Relaxed structures: P63mc ZnS(10-10) [4H polytype] on Fm-3m GeTe(111)

2 cells of ZnS(10-10) on 6 of GeTe(111), with [1-210] along [1-21]; the film is strained by +1.5% and −4.1% in the plane and +1.3% along its normal. The learned potential PET-MAD placed the film on the substrate, for up to three pairs of terminations. DFT then relaxed up to 6 Å on each side of the interface, with the rest of the substrate held and the rest of the film rigid, and the same atoms of each slab alone.

The strained slab of P63mc ZnS(10-10) [4H polytype] alone (48 S and 48 Zn atoms), relaxed in r2SCAN+rVV10:
96
Lattice="0 7.2808 0 -12.6107 0 0 0 0 33.6" pbc="T T F"
S -4.397 2.912 7.115
S -4.397 6.552 7.115
Zn -2.381 2.914 7.868
Zn -2.381 6.555 7.868
Zn -5.249 1.092 8.243
Zn -5.249 4.732 8.243
S -7.523 1.095 8.317
S -7.523 4.735 8.317
S -1.154 1.094 8.471
S -1.154 4.734 8.471
Zn -11.598 1.091 9.043
Zn -11.598 4.732 9.043
Zn -7.95 2.915 9.542
Zn -7.95 6.555 9.542
S -10.493 2.912 9.662
S -10.493 6.552 9.662
S -4.313 1.094 10.562
S -4.313 4.734 10.562
Zn -2.041 1.095 10.744
Zn -2.041 4.736 10.744
Zn -11.365 2.909 11.848
S -7.392 2.923 11.81
Zn -5.064 2.914 11.778
S -1.09 2.915 11.803
Zn -11.365 6.55 11.847
S -7.392 6.563 11.81
Zn -5.064 6.554 11.778
S -1.09 6.556 11.803
Zn -8.204 1.105 12.945
Zn -8.204 4.745 12.945
S -10.537 1.089 12.963
S -10.537 4.729 12.963
S -4.231 2.909 13.972
Zn -1.899 2.922 13.992
S -4.231 6.55 13.972
Zn -1.899 6.562 13.992
Zn -11.36 1.086 15.136
S -7.382 1.104 15.121
Zn -5.054 1.086 15.129
S -1.077 1.102 15.148
Zn -11.36 4.726 15.136
S -7.382 4.744 15.121
Zn -5.054 4.727 15.129
S -1.077 4.742 15.148
S -10.537 2.909 16.294
Zn -8.204 2.925 16.276
S -10.537 6.55 16.294
Zn -8.204 6.565 16.276
S -4.231 1.089 17.303
Zn -1.899 1.102 17.323
S -4.231 4.729 17.303
Zn -1.899 4.742 17.323
Zn -11.36 2.906 18.467
S -7.382 2.924 18.452
Zn -5.054 2.906 18.46
S -1.077 2.922 18.478
Zn -11.36 6.546 18.467
Zn -5.054 6.547 18.46
S -7.382 6.565 18.452
S -1.077 6.562 18.478
S -10.537 1.089 19.625
Zn -8.204 1.105 19.607
S -10.537 4.729 19.625
Zn -8.204 4.745 19.607
S -4.231 2.909 20.634
S -4.231 6.55 20.634
Zn -1.899 2.922 20.654
Zn -1.899 6.562 20.654
Zn -5.072 1.09 21.738
Zn -5.072 4.73 21.738
Zn -11.367 1.093 21.807
S -7.401 1.096 21.8
S -1.086 1.1 21.793
Zn -11.367 4.734 21.807
S -7.401 4.736 21.8
S -1.086 4.741 21.793
Zn -8.342 2.917 22.866
Zn -8.342 6.557 22.866
S -10.624 2.913 23.029
S -10.624 6.554 23.029
S -4.188 1.094 23.925
S -4.188 4.735 23.925
Zn -1.649 1.092 24.051
Zn -1.649 4.732 24.051
Zn -5.29 2.914 24.541
Zn -5.29 6.555 24.541
S -7.451 2.916 25.13
S -7.451 6.557 25.13
Zn -11.551 2.909 25.335
S -1.214 2.912 25.268
Zn -11.551 6.55 25.335
S -1.214 6.552 25.268
Zn -8.683 1.097 25.734
Zn -8.683 4.737 25.734
S -10.703 1.089 26.465
S -10.703 4.73 26.465
